Relaxed structures: amorphous In68Sn24Zr8 oxide

A learned potential made each cell by melting and quenching, and DFT then relaxed it at 0 K.

A cell of the glass, with its volume free (In26O63Sn9Zr3), relaxed in r2SCAN+rVV10:
101
Lattice="11.0109 0 0 0 11.0109 0 0 0 11.0109" pbc="T T T"
O 1.953 0.543 0.404
Zr 2.642 9.576 0.522
O 10.449 5.635 0.573
O 4.709 7.577 0.553
In 8.862 9.749 0.653
O 7.507 6.125 0.985
O 1.795 7.639 1.038
Sn 4.87 3.212 1.325
O 9.974 8.139 1.436
O 10.727 2.696 1.632
Sn 0.376 0.776 1.711
In 3.286 6.219 1.722
O 0.883 9.848 1.66
Sn 6.252 7.414 1.833
O 6.92 9.308 1.875
In 5.116 10.955 1.942
O 9.341 0.351 1.962
In 8.6 2.427 1.979
In 9.266 6.27 2.184
O 6.602 2.942 2.403
O 3.567 4.249 2.36
O 3.586 9.608 2.436
O 4.137 1.721 2.52
Sn 0.635 8.177 2.769
O 4.859 6.898 3.129
O 8.931 4.465 3.18
O 6.559 0.337 3.375
O 1.419 1.274 3.362
O 2.208 7.042 3.493
O 7.649 7.293 3.482
O 10.413 7.002 3.873
In 7.348 9.466 3.97
Zr 2.979 2.713 4.069
O 1.262 4.051 4.146
O 8.706 1.987 4.232
In 3.757 8.488 4.198
Sn 6.628 2.108 4.348
In 10.389 3.35 4.333
O 0.726 9.376 4.347
In 7.848 5.639 4.758
O 4.766 1.947 5.075
O 5.594 9.278 5.107
In 1.425 0.096 5.191
O 3.667 4.395 5.164
In 2.082 5.721 5.208
O 8.95 9.803 5.193
O 6.885 3.832 5.4
In 10.431 8.335 5.638
O 10.749 1.425 5.673
O 2.34 1.867 5.841
O 3.157 10.043 5.85
O 9.557 4.781 5.914
O 3.539 7.371 5.972
O 7.012 0.993 6.122
In 4.915 0.175 6.198
Zr 8.959 0.551 6.2
O 6.506 6.215 6.247
O 0.906 6.972 6.389
In 5.118 4.591 6.563
In 5.455 7.864 6.796
O 1.096 4.426 7.096
O 9.281 7.318 7.103
O 0.584 9.559 7.05
In 0.833 2.4 7.249
In 8.207 3.785 7.187
In 2.414 8.532 7.402
Sn 10.62 5.807 7.503
O 9.373 2.189 7.719
O 6.631 9.4 7.664
O 4.073 5.738 7.979
O 9.212 10.624 8.017
O 6.385 3.682 8.092
O 4.67 0.559 8.276
O 1.237 0.731 8.407
O 3.566 2.998 8.473
In 8.164 8.271 8.611
O 4.301 8.528 8.592
O 9.269 4.857 8.79
In 2.428 4.781 8.912
Sn 0.037 10.182 8.911
O 0.867 6.263 9.025
Sn 5.357 2.436 9.248
O 6.827 6.665 9.194
Sn 5.695 10.154 9.347
In 8.732 1.285 9.495
O 1.088 3.196 9.601
In 4.772 6.632 9.725
O 9.941 8.61 9.727
O 1.67 9.139 9.673
O 6.732 1.022 9.785
In 2.519 1.614 9.771
In 7.613 5.005 10.207
O 7.362 9.4 10.25
O 10.22 0.23 10.516
O 5.83 3.99 10.701
O 3.268 5.452 10.72
In 0.261 7.328 10.656
O 8.622 3.058 10.841
In 10.62 3.796 10.808
O 4.286 1.946 10.888
O 4.532 10.316 10.991

A cell of the glass, with its volume free (In26O63Sn9Zr3), relaxed in r2SCAN+rVV10:
101
Lattice="10.8905 0 0 0 10.8905 0 0 0 10.8905" pbc="T T T"
O 8.222 1.129 0.581
O 1.056 4.98 0.572
O 3.116 0.085 0.653
O 5.046 9.175 0.677
O 5.65 1.231 0.789
O 2.835 2.886 0.829
In 5.574 7.184 0.802
O 7.636 8.915 0.82
Sn 0.383 6.977 0.997
O 0.409 1.296 1.084
In 8.362 5.321 1.139
O 2.292 7.372 1.329
O 10.547 8.784 1.337
O 7.199 3.527 1.649
O 4.219 5.328 1.566
Zr 6.897 10.657 1.717
Sn 1.059 3.132 1.858
O 10.01 3.655 1.948
In 3.218 9.296 1.857
In 3.927 1.412 2.143
O 6.894 6.339 2.282
O 9.861 6.32 2.405
In 0.054 10.589 2.383
In 8.73 8.194 2.497
O 8.861 10.484 2.518
In 5.722 4.501 2.782
Sn 2.991 6.224 2.982
O 4.272 7.782 3.02
O 4.853 10.558 2.99
In 8.729 2.592 3.181
O 1.766 4.571 3.16
O 1.769 9.86 3.308
O 1.906 2.005 3.412
O 7.06 9.299 3.351
O 7.127 1.215 3.577
O 4.633 2.651 3.693
O 1.405 6.96 4.008
O 10.061 0.867 4.093
In 10.827 5.249 4.197
Zr 5.369 8.954 4.326
O 4.271 5.306 4.377
O 6.811 4.013 4.533
O 9.368 8.706 4.467
Zr 8.328 10.587 4.648
O 9.727 3.545 4.769
In 3.016 3.557 4.872
Sn 6.043 2.155 5.141
In 1.891 8.638 5.101
In 0.83 1.294 5.174
O 6.272 7.263 5.35
O 3.839 9.41 5.516
O 9.947 6.23 5.77
O 6.604 9.872 5.826
Sn 5.891 5.366 5.87
O 1.458 4.458 5.954
O 7.784 1.569 6.071
O 1.366 10.338 6.212
O 2.546 1.953 6.262
Sn 9.191 7.961 6.325
O 4.875 3.652 6.421
O 5.125 1.139 6.63
O 2.51 7.215 6.61
O 9.075 10.091 6.572
In 9.065 3.192 6.827
In 3.356 10.85 6.915
O 10.709 1.71 6.995
O 7.407 4.601 7.073
In 0.744 6.17 7.137
In 6.025 8.412 7.306
O 10.825 8.149 7.465
O 5.219 6.361 7.63
In 1.279 3.108 7.676
O 7.938 7.48 7.817
In 10.836 10.26 7.79
In 7.648 0.315 7.919
O 10.457 4.518 7.866
Sn 4.728 2.557 8.197
O 4.033 9.074 8.317
Sn 3.41 7.14 8.396
O 3.544 0.897 8.817
O 8.567 2.056 8.828
O 3.061 3.531 8.826
In 6.928 5.394 8.884
O 6.599 9.587 8.935
O 1.81 6.075 9.041
O 6.096 1.303 9.104
O 9.185 10.193 9.222
O 0.822 10.876 9.504
O 5.692 3.793 9.638
O 0.513 2.739 9.738
In 8.356 8.379 9.825
In 10.462 4.616 9.902
In 4.88 10.477 9.936
O 4.243 6.545 10.123
In 9.949 1.068 10.209
O 8.393 4.217 10.241
In 2.081 1.38 10.301
O 7.164 6.655 10.432
O 9.887 6.636 10.475
Sn 7.073 2.506 10.557
In 3.097 4.823 10.57

A cell of the glass, with its volume free (In26O63Sn9Zr3), relaxed in r2SCAN+rVV10:
101
Lattice="11.0116 0 0 0 11.0116 0 0 0 11.0116" pbc="T T T"
O 0.966 2.174 0.07
O 4.283 8.8 0.076
O 3.62 1.075 0.234
O 5.54 6.256 0.292
In 0.519 8.448 0.274
O 2.932 4.348 0.437
O 10.851 10.478 0.647
O 7.02 3.156 0.706
In 3.571 6.754 0.65
O 8.585 8.382 0.848
In 8.705 10.57 0.753
In 5.596 1.485 0.869
In 0.858 4.415 0.949
In 6.253 8.656 0.864
O 6.671 10.758 1.059
In 3.021 10.314 1.188
O 0.296 6.491 1.499
O 2.199 8.393 1.561
In 0.217 1.471 2.004
O 10.335 3.607 2.128
O 9.182 0.982 2.229
In 8.292 3.772 2.19
O 8.006 5.77 2.258
In 9.428 7.243 2.419
In 3.636 4.091 2.513
O 3.123 6.109 2.587
O 4.787 2.244 2.695
O 1.693 0.205 2.778
O 1.718 3.283 2.777
O 5.795 8.102 2.835
O 4.314 10.615 2.768
Sn 1.55 7.228 3.113
O 10.972 8.497 3.154
O 5.54 4.718 3.265
O 7.609 2.621 3.797
In 6.651 6.435 3.759
In 3.285 1.053 3.985
Sn 0.279 3.816 4.128
Sn 8.835 1.018 4.242
O 10.752 1.863 4.2
O 8.396 7.578 4.215
In 5.487 9.741 4.211
O 0.815 5.798 4.344
Sn 5.708 3.08 4.379
In 0.822 10.017 4.352
O 7.42 10.598 4.379
O 2.301 8.428 4.617
O 3.702 3.068 4.816
O 9.508 4.551 4.753
O 9.915 10.445 4.943
O 4.488 0.133 5.478
Sn 8.393 9.106 5.491
O 1.75 0.497 5.642
O 6.841 5.465 5.659
In 10.368 6.144 5.915
O 6.279 8.633 5.897
O 1.053 3.526 6.015
O 9.063 1.736 6.226
O 6.393 2.79 6.168
O 4.028 5.775 6.249
O 10.019 8.117 6.229
In 8.22 3.844 6.308
In 2.92 7.531 6.379
In 0.249 1.647 6.606
In 3.036 3.922 6.647
O 1.093 6.742 7.136
In 3.242 0.288 7.176
Sn 5.843 6.291 7.192
O 8.264 9.945 7.332
O 9.508 5.078 7.472
O 2.213 9.204 7.53
O 3.871 2.286 7.742
In 0.109 8.844 7.765
O 7.348 7.389 7.905
O 4.578 7.809 7.937
O 10.744 10.867 7.901
Zr 6.328 9.435 8.03
Sn 8.659 0.86 8.094
In 5.858 2.435 8.166
O 6.671 0.513 8.318
O 7.895 2.864 8.434
O 10.467 2.212 8.544
O 5.784 4.768 8.483
O 4.485 10.342 8.573
O 1.958 1.186 8.743
O 2.439 4.219 8.661
In 1.19 5.81 8.933
In 9.457 3.961 9.225
Sn 3.312 8.895 9.284
O 10.467 7.876 9.526
In 8.403 7.368 9.739
Zr 0.322 0.595 9.843
Zr 2.955 2.601 9.891
O 6.936 8.911 9.886
O 9.184 0.515 9.996
O 2.329 7.199 9.99
O 5.054 2.92 10.167
O 10.946 4.919 10.217
O 8.14 5.343 10.241
O 1.788 9.916 10.212
Sn 6.27 4.619 10.466

A cell of the glass, with its volume free (In26O63Sn9Zr3), relaxed in r2SCAN+rVV10:
101
Lattice="10.9909 0 0 0 10.9909 0 0 0 10.9909" pbc="T T T"
O 4.602 3.332 0.201
O 10.48 1.903 0.258
Zr 8.394 6.112 0.287
O 0.76 6.892 0.457
O 9.811 10.418 0.523
In 5.194 7.415 0.617
O 1.562 9.439 0.698
In 6.544 3.137 0.831
O 2.376 0.917 0.876
In 10.612 8.599 0.935
O 7.792 1.466 0.995
O 7.041 8.366 0.981
Sn 3.42 4.718 1.129
In 6.765 10.564 1.246
O 10.385 4.708 1.449
O 4.979 0.493 1.63
O 7.809 4.623 1.673
O 5.147 5.576 1.7
In 3.277 10.095 1.732
O 9.307 7.119 1.853
In 9.624 0.81 2.205
O 4.295 8.354 2.343
Zr 0.41 6.265 2.408
O 2.302 5.645 2.545
O 3.291 3.311 2.753
O 8.168 10.327 2.758
O 6.03 2.844 2.936
O 0.061 2.584 2.952
In 7.99 8.325 2.955
Sn 4.381 1.703 3.129
O 0.355 8.188 3.068
Zr 9.429 3.899 3.154
In 6.195 4.899 3.376
O 8.615 2.081 3.513
O 3.271 0.113 3.746
O 10.964 0.003 3.78
O 6.876 6.85 3.797
O 10.521 5.33 4.122
In 4.926 7.662 4.209
In 2.871 4.656 4.366
O 7.862 4.385 4.611
O 6.018 9.584 4.558
Sn 0.511 1.707 4.667
O 4.664 5.584 4.673
In 10.769 9.188 4.753
O 5.195 1.449 5.042
In 7.238 1.97 4.971
O 8.845 8.311 4.972
O 2.027 2.898 5.296
O 3.561 8.684 5.427
Sn 4.401 10.555 5.471
In 8.012 6.232 5.648
O 10.173 2.902 5.695
O 1.835 5.9 5.673
O 8.318 0.167 5.754
Sn 7.384 9.413 6.116
In 0.188 4.734 6.207
O 6.494 7.554 6.419
O 0.421 0.681 6.545
O 0.756 8.755 6.551
O 3.019 0.391 6.688
In 2.637 7.465 6.81
O 7.439 2.435 7.041
In 9.444 1.322 7.127
O 9.644 5.911 7.075
O 5.739 10.346 7.13
In 2.267 2.312 7.324
O 6.923 5.121 7.36
O 8.684 8.714 7.611
Sn 1.557 10.352 7.698
O 4.117 6.339 7.879
O 1.198 4.013 7.96
Sn 6.026 6.644 8.225
In 10.493 7.65 8.201
In 5.772 2.443 8.261
O 3.87 3.288 8.319
In 8.483 4.229 8.291
O 3.151 9.144 8.31
O 1.447 6.834 8.555
O 9.823 2.73 8.708
O 9.172 0.053 8.812
In 2.762 5.085 8.925
O 1.733 1.02 9.017
Sn 4.957 9.974 9.034
O 6.286 8.438 9.057
O 4.685 0.933 9.228
O 0.54 9.444 9.197
Sn 8.185 9.374 9.445
O 7.162 3.056 9.737
O 9.471 5.135 9.929
In 8.675 1.526 10.133
O 9.308 7.863 10.114
O 6.826 10.664 10.115
O 6.671 6.123 10.165
In 2.219 8.034 10.221
In 3.283 1.957 10.376
In 10.98 3.803 10.561
In 0.706 0.209 10.735
O 2.077 3.897 10.692
O 3.498 6.272 10.673
O 4.169 9.156 10.747

A cell of the glass, with its volume free (In24O60Sn9Zr3), relaxed in r2SCAN+rVV10:
96
Lattice="10.9179 0 0 0 10.9179 0 0 0 10.9179" pbc="T T T"
Sn 7.555 7.344 0.016
O 8.972 0.283 0.104
O 9.183 6.038 0.109
In 4.899 1.617 0.201
In 7.885 2.314 0.27
In 1.935 2.719 0.253
O 1.366 6.604 0.367
In 10.463 7.609 0.576
O 3.715 8.077 0.757
O 6.136 6.335 0.954
O 5.999 3.096 1.139
O 0.389 9.344 1.345
O 0.931 4.056 1.403
O 5.183 10.804 1.391
O 8.547 8.259 1.497
O 0.573 1.206 1.695
O 3.723 5.106 1.684
O 3.309 2.073 1.75
Sn 9.935 10.796 1.764
Sn 1.763 5.731 2.132
O 8.709 1.769 2.222
In 4.648 7.003 2.375
In 10.495 2.949 2.485
O 10.832 6.687 2.664
O 5.91 8.585 2.827
In 4.537 3.484 2.908
O 2.524 7.456 3.147
In 2.186 1.031 3.226
In 0.607 8.609 3.413
Sn 5.553 10.499 3.364
In 7.926 8.46 3.546
O 9.594 9.774 3.463
O 6.28 4.306 3.597
O 5.836 1.552 3.773
In 7.588 2.717 3.843
O 9.365 4.034 3.819
O 1.927 4.951 4.036
O 0.821 2.404 4.119
O 1.223 10.376 4.241
O 3.804 10.806 4.246
O 4.558 6.15 4.349
In 10.034 5.965 4.463
O 3.45 2.675 4.576
O 6.941 9.97 4.754
O 8.224 6.886 4.902
O 8.876 1.533 5.122
Sn 2.726 6.571 5.05
In 6.246 5.424 5.379
O 0.776 7.321 5.366
Zr 1.737 3.352 5.598
In 4.789 1.635 5.804
In 2.475 9.895 5.759
O 7.711 3.98 5.906
O 10.906 4.686 5.859
Sn 9.582 3.173 5.993
O 3.423 8.134 6.123
In 8.151 10.847 6.264
O 6.204 7.146 6.622
O 9.338 9.017 6.561
O 2.472 5.218 6.679
O 6.538 1.275 6.823
O 0.361 2.336 6.815
O 5.24 3.925 6.804
O 4.052 10.79 6.991
O 3.022 2.351 7.229
Zr 8.048 7.564 7.321
In 5.07 8.8 7.28
In 0.603 6.044 7.47
O 1.403 10.459 7.513
O 9.428 6.142 7.593
In 6.872 3.038 7.808
O 7.031 9.516 7.821
O 8.96 3.187 7.949
In 3.68 4.214 8.131
In 10.682 9.354 8.131
O 9.337 0.301 8.243
Sn 2.758 0.703 8.392
O 1.048 7.724 8.635
In 10.489 2.08 8.828
O 0.231 4.596 8.969
O 7.427 6.617 9.09
O 4.059 8.69 9.065
Zr 9.157 4.915 9.35
O 4.053 5.76 9.411
Sn 7.915 10.376 9.517
O 1.361 1.481 9.637
O 9.226 8.698 9.58
O 7.058 3.985 9.695
O 6.688 1.11 9.868
In 2.718 7.275 9.884
O 3.788 3.137 10.045
O 3.757 0.227 10.059
O 9.654 3.125 10.547
O 6.63 9.129 10.531
In 5.313 4.766 10.794
Sn 4.704 9.494 10.807

A cell of the glass, with its volume free (In26O63Sn9Zr3), relaxed in r2SCAN+rVV10:
101
Lattice="10.9964 0 0 0 10.9964 0 0 0 10.9964" pbc="T T T"
O 7.237 6.548 0.008
O 7.899 3.777 0.115
O 5.072 4.382 0.062
O 8.422 0.69 0.198
O 0.208 0.982 0.234
In 3.866 6.35 0.158
In 3.961 2.447 0.333
In 9.505 2.41 0.32
O 9.969 8.75 0.265
O 4.777 8.13 0.776
In 1.271 4.716 0.885
O 7.363 8.902 0.941
O 1.44 9.433 0.919
O 0.661 6.842 1.046
In 6.851 10.863 1.006
In 3.494 9.775 1.062
O 2.194 2.716 1.532
O 9.187 5.889 1.565
In 6.375 4.276 1.675
O 3.019 5.532 1.945
Sn 7.767 7.259 1.903
O 5.071 10.978 1.877
Sn 10.936 8.631 2.102
O 4.953 2.672 2.322
In 0.858 1.069 2.386
O 10.049 2.365 2.444
O 2.677 0.006 2.787
O 6.376 6.155 2.842
O 7.778 3.601 2.97
In 9.689 4.526 2.975
O 0.766 4.727 3.03
O 10.492 10.464 3.01
O 9.112 8.2 3.112
O 7.562 0.21 3.186
In 3.138 3.326 3.335
Sn 2.119 6.325 3.631
O 1.164 8.123 3.59
Zr 5.312 0.859 3.689
O 3.682 7.637 3.915
Zr 8.472 1.957 3.952
In 2.752 9.478 4.247
Sn 8.98 9.898 4.332
O 1.461 2.216 4.444
O 3.499 4.976 4.525
In 5.173 6.294 4.608
O 6.641 1.986 4.828
O 4.726 10.304 4.758
O 4.068 2.107 4.915
O 9.516 3.675 4.965
O 0.926 5.935 5.281
In 0.624 3.882 5.393
O 7.466 9.045 5.414
O 9.171 0.74 5.472
O 10.187 9.091 5.733
O 1.99 10.612 5.761
O 6.452 5.037 5.889
Sn 2.548 1.464 6.203
In 5.544 2.955 6.361
O 4.911 7.425 6.437
In 5.666 9.457 6.424
O 9.333 6.515 6.58
In 8.537 4.561 6.697
O 2.145 3.363 6.829
Zr 0.36 6.526 7.144
In 8.651 8.4 7.08
In 0.397 10.102 7.086
O 1.377 8.231 7.205
O 6.457 0.154 7.438
O 10.658 4.355 7.361
In 8.364 0.956 7.469
O 4.12 1.625 7.527
O 7.395 2.843 7.462
O 1.03 1.068 7.704
O 2.323 5.913 7.709
In 6.101 6.196 7.718
O 4.129 9.745 7.9
In 3.301 7.817 8.045
O 4.954 4.254 8.063
O 9.275 10.142 8.124
O 7.026 8.077 8.307
Sn 3 4.225 8.481
O 7.78 5.195 8.645
In 0.225 2.921 8.704
Sn 4.994 0.317 8.864
O 9.564 1.764 9.065
O 10.567 6.821 9.185
O 4.926 6.888 9.309
O 0.631 9.82 9.267
In 6.584 3.599 9.477
O 2.238 2.638 9.575
In 1.667 0.548 9.775
O 2.662 7.906 10.034
O 5.59 1.871 10.056
O 6.056 10.151 10.109
O 2.525 5.057 10.247
In 9.765 10.542 10.163
In 9.097 5.631 10.338
Sn 6.252 8.182 10.261
Sn 0.745 8.034 10.373
O 3.538 0.31 10.513
O 10.666 4.072 10.582
